Relaxed surfaces of BiW2S4Cl3 (P312)

Miller indices refer to the conventional cell with roughly a = 6.4 Å, c = 13.6 Å. A slab's termination, or an adsorbate's site, needn't be the most stable one. Unless it was free, the lattice is the bulk crystal's, which may come from another functional.

A (0001) slab (2 Bi, 6 Cl, 8 S and 4 W atoms), relaxed in r2SCAN with the first 7 atoms held:
20
Lattice="6.443 0 0 -3.2215 5.5798 0 0 0 24.7312" pbc="T T F"
S -0.001 1.86 10.463
S 3.221 1.86 10.465
S 1.611 4.648 10.463
S -1.61 4.651 10.463
Cl 4.314 0.001 14.087
Cl 1.065 1.844 14.087
Cl 4.285 3.735 14.087
S -0.001 1.86 7.371
S 3.221 1.86 7.372
S 1.611 4.649 7.371
S -1.61 4.65 7.371
W 0 0 8.917
W 3.222 0 8.917
W -1.611 2.79 8.917
W 1.61 2.789 8.917
Bi 3.221 1.86 15.723
Bi 0 3.72 15.724
Cl -1.062 1.842 17.357
Cl 2.157 3.739 17.357
Cl -1.095 5.579 17.357

A (2-1-12) slab (8 Bi, 24 Cl, 32 S and 16 W atoms), relaxed in r2SCAN with the first 34 atoms held:
80
Lattice="11.1595 0 0 0 15.0609 0 0 0 26.3867" pbc="T T F"
S 1.86 1.999 11.078
S 7.44 1.997 11.075
Cl 0.001 12.874 11.451
Cl 3.735 12.861 11.476
Cl 7.423 12.862 11.475
W 0 3.396 11.737
W 5.58 3.396 11.737
Bi 1.86 10.927 11.737
Bi 9.3 10.927 11.737
Cl 0.001 8.98 12.024
Cl 3.735 8.992 11.999
Cl 7.423 8.991 12
S 1.86 4.794 12.397
S 7.44 4.795 12.399
S 4.651 1.31 12.531
S 10.228 1.31 12.532
W 2.79 2.707 13.194
W 8.369 2.707 13.193
S 4.648 4.104 13.855
S 10.231 4.104 13.855
S 1.86 0.619 13.987
S 7.44 0.62 13.989
Cl 1.844 11.484 14.387
Cl 5.581 11.495 14.362
Cl 9.315 11.483 14.388
W 0 2.018 14.649
W 5.58 2.018 14.649
Bi 3.72 9.548 14.649
Bi 7.44 9.548 14.649
Cl 1.844 7.613 14.912
Cl 5.581 7.601 14.936
Cl 9.315 7.613 14.911
S 1.86 3.417 15.311
S 7.44 3.415 15.309
Cl 3.26 12.605 6.051
S 4.923 5.159 6.712
S 10.378 5.7 7.209
W 3.019 5.336 7.924
S 1.896 3.334 8.127
S 7.357 3.376 8.214
Bi 3.43 12.745 8.516
Cl 5.542 14.602 8.533
Cl 5.223 10.985 8.632
Cl 9.327 14.589 8.693
W 0.228 4.857 8.876
Bi 7.555 12.902 8.856
W 5.522 4.752 8.961
Cl 1.761 10.681 8.978
Cl 9.161 10.648 9.051
S 10.239 2.799 9.538
S 7.257 6.171 9.54
S 1.911 6.395 9.635
S 4.655 2.656 9.651
W 2.796 4.057 10.335
W 8.308 4.082 10.263
S 10.2 5.511 10.891
S 4.603 5.495 11.039
S 10.183 14.98 15.348
S 4.62 14.964 15.496
W 2.728 1.332 16.124
W 8.376 1.357 16.052
S 10.235 2.758 16.736
S 4.659 2.615 16.848
S 7.491 14.079 16.752
S 1.678 14.304 16.847
Cl 3.581 9.827 17.336
W 11.102 0.662 17.425
Cl 7.341 9.794 17.409
W 5.807 0.557 17.511
Bi 1.976 7.573 17.531
Cl 3.747 5.886 17.694
Cl 10.803 9.49 17.755
Cl 11.122 5.873 17.853
Bi 9.01 7.729 17.87
S 1.777 2.038 18.173
S 7.476 2.08 18.26
W 8.599 0.078 18.463
S 4.798 14.775 19.178
S 10.503 0.255 19.675
Cl 8.84 7.87 20.335

A (10-13) slab (6 Bi, 18 Cl, 24 S and 12 W atoms), relaxed in r2SCAN with the first 23 atoms held:
60
Lattice="6.443 0 0 3.2215 21.576 0 0 0 24.839" pbc="T T F"
W 3.221 17.213 10.401
W 6.443 17.213 10.401
Cl 1.092 3.228 10.891
Bi 6.443 5.703 10.988
Cl 5.379 8.191 11.075
S 3.221 13.35 11.547
S 6.444 13.352 11.549
Cl 4.285 1.796 12.055
W 4.832 15.048 12.161
W 8.054 15.048 12.161
S 4.833 17.467 12.186
S 8.054 17.465 12.188
Cl 2.156 6.723 12.268
Cl 1.065 0.329 13.248
Bi 6.443 2.817 13.335
S 4.831 11.188 13.308
S 8.053 11.186 13.31
Cl 5.351 5.294 13.431
W 3.221 12.884 13.921
W 6.443 12.884 13.921
S 3.221 15.303 13.949
S 6.441 15.302 13.947
Cl 7.535 20.475 14.411
Bi 3.274 10.957 7.07
Cl 2.488 13.273 7.097
Cl 4.146 7.989 7.305
S 8.082 20.949 7.377
S 4.798 20.953 7.384
Cl 5.561 11.471 7.731
S 3.22 17.628 7.953
S 6.441 17.742 7.989
Cl 0.983 6.411 8.541
W 4.722 19.303 8.712
W 8.16 19.302 8.708
Cl 2.389 10.418 9.386
Cl 4.117 5.124 9.548
Bi 3.17 7.566 9.633
S 4.838 15.517 9.787
S 8.046 15.52 9.79
S 6.442 19.684 10.386
S 3.216 19.694 10.502
Bi 3.156 1.371 14.668
Cl 2.129 3.838 14.77
S 3.256 9.035 15.036
S 6.414 9.034 15.033
W 1.612 10.768 15.659
W 4.834 10.776 15.691
S 4.833 13.178 15.703
S 8.054 13.177 15.696
Cl 5.429 2.288 15.82
Cl 4.807 18.719 16.266
Cl 8.102 17.369 16.438
Bi 7.029 19.55 16.762
Cl 2.344 0.638 17.027
W 3.137 8.775 17.304
W 6.533 8.775 17.302
S 1.613 7.061 17.477
S 3.178 11.072 17.499
S 6.49 11.071 17.499
S 4.835 8.243 18.793

A (10-13) slab (6 Bi, 18 Cl, 24 S and 12 W atoms), relaxed in r2SCAN with the first 23 atoms held:
60
Lattice="6.443 0 0 3.2215 21.576 0 0 0 24.839" pbc="T T F"
W 3.221 17.213 10.401
W 6.443 17.213 10.401
Cl 1.092 3.228 10.891
Bi 6.443 5.703 10.988
Cl 5.379 8.191 11.075
S 3.221 13.35 11.547
S 6.444 13.352 11.549
Cl 4.285 1.796 12.055
W 4.832 15.048 12.161
W 8.054 15.048 12.161
S 4.833 17.467 12.186
S 8.054 17.465 12.188
Cl 2.156 6.723 12.268
Cl 1.065 0.329 13.248
Bi 6.443 2.817 13.335
S 4.831 11.188 13.308
S 8.053 11.186 13.31
Cl 5.351 5.294 13.431
W 3.221 12.884 13.921
W 6.443 12.884 13.921
S 3.221 15.303 13.949
S 6.441 15.302 13.947
Cl 7.535 20.475 14.411
Bi 3.256 10.957 7.072
Cl 2.463 13.271 7.095
Cl 4.142 7.997 7.307
S 4.793 20.952 7.376
S 8.085 20.953 7.375
Cl 5.542 11.483 7.729
S 3.22 17.628 7.954
S 6.441 17.745 7.99
Cl 0.982 6.412 8.541
W 4.721 19.303 8.709
W 8.16 19.303 8.706
Cl 2.376 10.42 9.39
Cl 4.115 5.127 9.546
Bi 3.167 7.569 9.638
S 4.838 15.517 9.788
S 8.046 15.52 9.791
S 6.442 19.684 10.381
S 3.216 19.692 10.5
Bi 3.157 1.373 14.671
Cl 2.13 3.838 14.771
S 3.257 9.037 15.036
S 6.412 9.036 15.033
W 1.613 10.76 15.66
W 4.834 10.784 15.688
S 4.832 13.186 15.701
S 8.054 13.171 15.697
Cl 5.429 2.287 15.82
Cl 4.795 18.718 16.243
Cl 8.089 17.364 16.431
Bi 7.015 19.544 16.756
Cl 2.339 0.637 17.027
W 3.201 8.777 17.316
W 6.467 8.776 17.314
S 1.612 7.105 17.506
S 3.189 11.07 17.499
S 6.479 11.07 17.498
S 4.835 8.27 18.883

A (10-12) slab (6 Bi, 18 Cl, 24 S and 12 W atoms), relaxed in r2SCAN with the first 20 atoms held:
60
Lattice="6.443 0 0 0 17.6027 0 0 0 27.2969" pbc="T T F"
Cl 4.285 4.555 11.685
Cl 5.351 8.257 12.334
Bi 0 5.811 12.735
S 1.612 16.398 12.995
S 4.833 16.397 12.997
Cl 1.065 3.356 13.148
S 0 12.237 13.192
S 3.223 12.238 13.194
W 1.61 14.023 13.454
W 4.833 14.023 13.454
Cl 2.158 7.087 13.761
Bi 3.221 4.632 14.173
Cl 4.314 2.188 14.573
Cl 5.377 5.888 15.224
S 0 14.63 15.154
S 3.22 14.629 15.153
S 1.61 10.47 15.35
S 4.832 10.469 15.352
W 0 12.255 15.611
W 3.221 12.254 15.612
Cl 0.922 8.48 7.233
Cl 2.179 12.322 7.315
S 1.577 1.158 7.578
S 4.859 1.158 7.577
Bi 3.117 10.118 7.831
Cl 4.229 7.387 8.685
S 6.441 15.634 8.841
S 3.22 15.759 8.852
Cl 5.365 10.976 8.998
W 1.498 17.432 9.226
W 4.94 17.432 9.224
Bi 6.301 8.46 9.691
Cl 0.987 6.039 10.193
Cl 2.262 10.097 10.205
S 3.22 0.557 10.78
S 6.439 0.585 10.897
S 1.619 13.964 11.05
S 4.821 13.967 11.052
W 3.221 15.746 11.325
W 6.442 15.734 11.33
Cl 1.047 0.3 16.718
Cl 2.278 4.384 16.771
Bi 3.417 1.973 17.201
S 1.612 12.901 17.294
S 4.833 12.901 17.291
S 0.034 8.712 17.481
S 3.193 8.71 17.479
W 4.834 10.535 17.739
W 1.613 10.548 17.767
Cl 4.386 17.041 17.893
Cl 5.502 3.05 18.203
Bi 0.152 0.338 19.077
S 3.268 11.206 19.479
S 6.4 11.207 19.479
Cl 2.376 1.932 19.689
Cl 1.055 15.741 19.705
W 3.308 8.919 19.753
W 6.36 8.919 19.754
S 4.834 7.281 20.281
S 1.613 8.707 21.325

A (10-12) slab (6 Bi, 18 Cl, 24 S and 12 W atoms), relaxed in r2SCAN with the first 20 atoms held:
60
Lattice="6.443 0 0 0 17.6027 0 0 0 27.2969" pbc="T T F"
Cl 4.285 4.555 11.685
Cl 5.351 8.257 12.334
Bi 0 5.811 12.735
S 1.612 16.398 12.995
S 4.833 16.397 12.997
Cl 1.065 3.356 13.148
S 0 12.237 13.192
S 3.223 12.238 13.194
W 1.61 14.023 13.454
W 4.833 14.023 13.454
Cl 2.158 7.087 13.761
Bi 3.221 4.632 14.173
Cl 4.314 2.188 14.573
Cl 5.377 5.888 15.224
S 0 14.63 15.154
S 3.22 14.629 15.153
S 1.61 10.47 15.35
S 4.832 10.469 15.352
W 0 12.255 15.611
W 3.221 12.254 15.612
Cl 0.937 8.479 7.241
Cl 2.192 12.332 7.315
S 1.574 1.151 7.565
S 4.863 1.182 7.587
Bi 3.13 10.127 7.83
Cl 4.242 7.4 8.69
S 6.441 15.64 8.841
S 3.221 15.766 8.851
Cl 5.379 10.988 8.982
W 1.5 17.436 9.224
W 4.939 17.438 9.224
Bi 6.313 8.47 9.697
Cl 0.991 6.049 10.191
Cl 2.279 10.109 10.205
S 3.219 0.56 10.779
S 6.44 0.586 10.896
S 1.619 13.967 11.05
S 4.821 13.97 11.052
W 3.221 15.749 11.323
W 6.442 15.737 11.329
Cl 1.04 0.304 16.716
Cl 2.276 4.382 16.768
Bi 3.413 1.972 17.202
S 1.612 12.91 17.291
S 4.833 12.894 17.293
S 0.037 8.713 17.479
S 3.189 8.711 17.477
W 4.834 10.525 17.743
W 1.613 10.559 17.761
Cl 4.381 17.037 17.895
Cl 5.498 3.047 18.204
Bi 0.146 0.333 19.076
S 3.254 11.203 19.477
S 6.414 11.204 19.477
Cl 2.37 1.932 19.687
Cl 1.052 15.735 19.695
W 0.01 8.925 19.766
W 3.215 8.924 19.766
S 4.834 7.352 20.295
S 1.613 8.747 21.43
